Relaxed surfaces of TbZr2Co9 (R-3m)

Miller indices refer to the conventional cell with roughly a = 4.9 Å, c = 23.9 Å. A slab's termination, or an adsorbate's site, needn't be the most stable one. Unless it was free, the lattice is the bulk crystal's, which may come from another functional.

A (0001) slab (9 Co, 1 Tb and 2 Zr atoms, net moment 10.4 μB), relaxed in RPBE with the first 6 atoms held:
12
Lattice="4.9443 0 0 -2.4722 4.2819 0 0 0 21.413" pbc="T T F"
Co 0 1.403 6.524
Co -1.257 3.58 6.524
Co 1.257 3.58 6.524
Zr 2.472 1.427 7.697
Co 0 2.855 8.416
Zr 0 0 9.061
Co 2.472 0.015 10.391
Co 1.249 2.133 10.391
Co 3.695 2.133 10.391
Co 2.472 1.427 12.321
Co 0 2.855 12.295
Tb 0 0 12.555

A (0001) slab with O added as an adsorbate (9 Co, 1 O, 1 Tb and 2 Zr atoms, net moment 10.9 μB), relaxed in RPBE with the first 6 atoms held:
13
Lattice="4.9443 0 0 -2.4722 4.2819 0 0 0 21.413" pbc="T T F"
Co 0 1.403 6.524
Co -1.257 3.58 6.524
Co 1.257 3.58 6.524
Zr 2.472 1.427 7.697
Co 0 2.855 8.416
Zr 0 0 9.061
Co 3.663 2.121 10.336
Co 2.463 0.008 10.373
Co 1.242 2.122 10.371
Co 2.356 1.351 12.325
Co 0.107 2.907 12.284
Tb 4.933 0.007 12.744
O -1.176 2.053 13.383

A (0001) slab with CO added as an adsorbate (1 C, 9 Co, 1 O, 1 Tb and 2 Zr atoms, net moment 9.3 μB), relaxed in RPBE with the first 6 atoms held:
14
Lattice="4.9443 0 0 -2.4722 4.2819 0 0 0 21.413" pbc="T T F"
Co 0 1.403 6.524
Co -1.257 3.58 6.524
Co 1.257 3.58 6.524
Zr 2.472 1.427 7.697
Co 0 2.855 8.416
Zr 0 0 9.061
Co 2.473 0.002 10.393
Co -1.235 2.142 10.394
Co 1.238 2.14 10.393
Co 2.474 1.428 12.248
Co 0.006 2.858 12.429
Tb 0.003 0.002 12.536
C 0.003 2.856 14.167
O 0.005 2.857 15.348

A (0001) slab with H added as an adsorbate (9 Co, 1 H, 1 Tb and 2 Zr atoms, net moment 10.2 μB), relaxed in RPBE with the first 6 atoms held:
13
Lattice="4.9443 0 0 -2.4722 4.2819 0 0 0 21.413" pbc="T T F"
Co 0 1.403 6.524
Co -1.257 3.58 6.524
Co 1.257 3.58 6.524
Zr 2.472 1.427 7.697
Co 0 2.855 8.416
Zr 0 0 9.061
Co 3.672 2.12 10.326
Co 2.465 0.006 10.428
Co 1.237 2.132 10.428
Co 2.561 1.478 12.336
Co -0.105 2.794 12.304
Tb 2.463 4.276 12.538
H -1.228 2.146 13.456

A (0001) slab with H added as an adsorbate (9 Co, 1 H, 1 Tb and 2 Zr atoms, net moment 9.9 μB), relaxed in RPBE with the first 6 atoms held:
13
Lattice="4.9443 0 0 -2.4722 4.2819 0 0 0 21.413" pbc="T T F"
Tb 0 0 6.362
Co 2.472 1.427 6.586
Co 0 2.855 6.625
Co 2.472 0.026 8.522
Co 1.258 2.128 8.522
Co 3.686 2.128 8.522
Zr 0.001 0 9.881
Co 0 2.855 10.488
Zr 2.473 1.428 11.226
Co 0.001 1.421 12.397
Co -1.241 3.572 12.397
Co 1.233 3.567 12.4
H 2.468 4.279 13.39

A (0001) slab with N added as an adsorbate (9 Co, 1 N, 1 Tb and 2 Zr atoms, net moment 8.8 μB), relaxed in RPBE with the first 6 atoms held:
13
Lattice="4.9443 0 0 -2.4722 4.2819 0 0 0 21.413" pbc="T T F"
Co 0 1.403 6.524
Co -1.257 3.58 6.524
Co 1.257 3.58 6.524
Zr 2.472 1.427 7.697
Co 0 2.855 8.416
Zr 0 0 9.061
Co 2.472 0.042 10.326
Co 1.252 2.133 10.379
Co 3.692 2.133 10.379
Co 2.472 1.559 12.335
Co 0 2.777 12.294
Tb 0 0.025 12.658
N 2.472 0.023 13.152

A (0001) slab with N added as an adsorbate (9 Co, 1 N, 1 Tb and 2 Zr atoms, net moment 7.3 μB), relaxed in RPBE with the first 6 atoms held:
13
Lattice="4.9443 0 0 -2.4722 4.2819 0 0 0 21.413" pbc="T T F"
Tb 0 0 6.362
Co 2.472 1.427 6.586
Co 0 2.855 6.625
Co 2.472 0.026 8.522
Co 1.258 2.128 8.522
Co 3.686 2.128 8.522
Zr 0 0 9.939
Co 0 2.855 10.437
Zr 2.472 1.427 11.262
Co 0 1.464 12.429
Co -1.204 3.55 12.429
Co 1.204 3.55 12.429
N 0 0 13.395

A (0001) slab with N added as an adsorbate (9 Co, 1 N, 1 Tb and 2 Zr atoms, net moment 8 μB), relaxed in RPBE with the first 6 atoms held:
13
Lattice="4.9443 0 0 -2.4722 4.2819 0 0 0 21.413" pbc="T T F"
Tb 0 0 6.362
Co 2.472 1.427 6.586
Co 0 2.855 6.625
Co 2.472 0.026 8.522
Co 1.258 2.128 8.522
Co 3.686 2.128 8.522
Zr 0 0 9.876
Co 0.001 2.855 10.468
Zr 2.473 1.428 11.257
Co 0 1.377 12.429
Co -1.28 3.594 12.429
Co 1.281 3.594 12.428
N 0 2.855 13.392
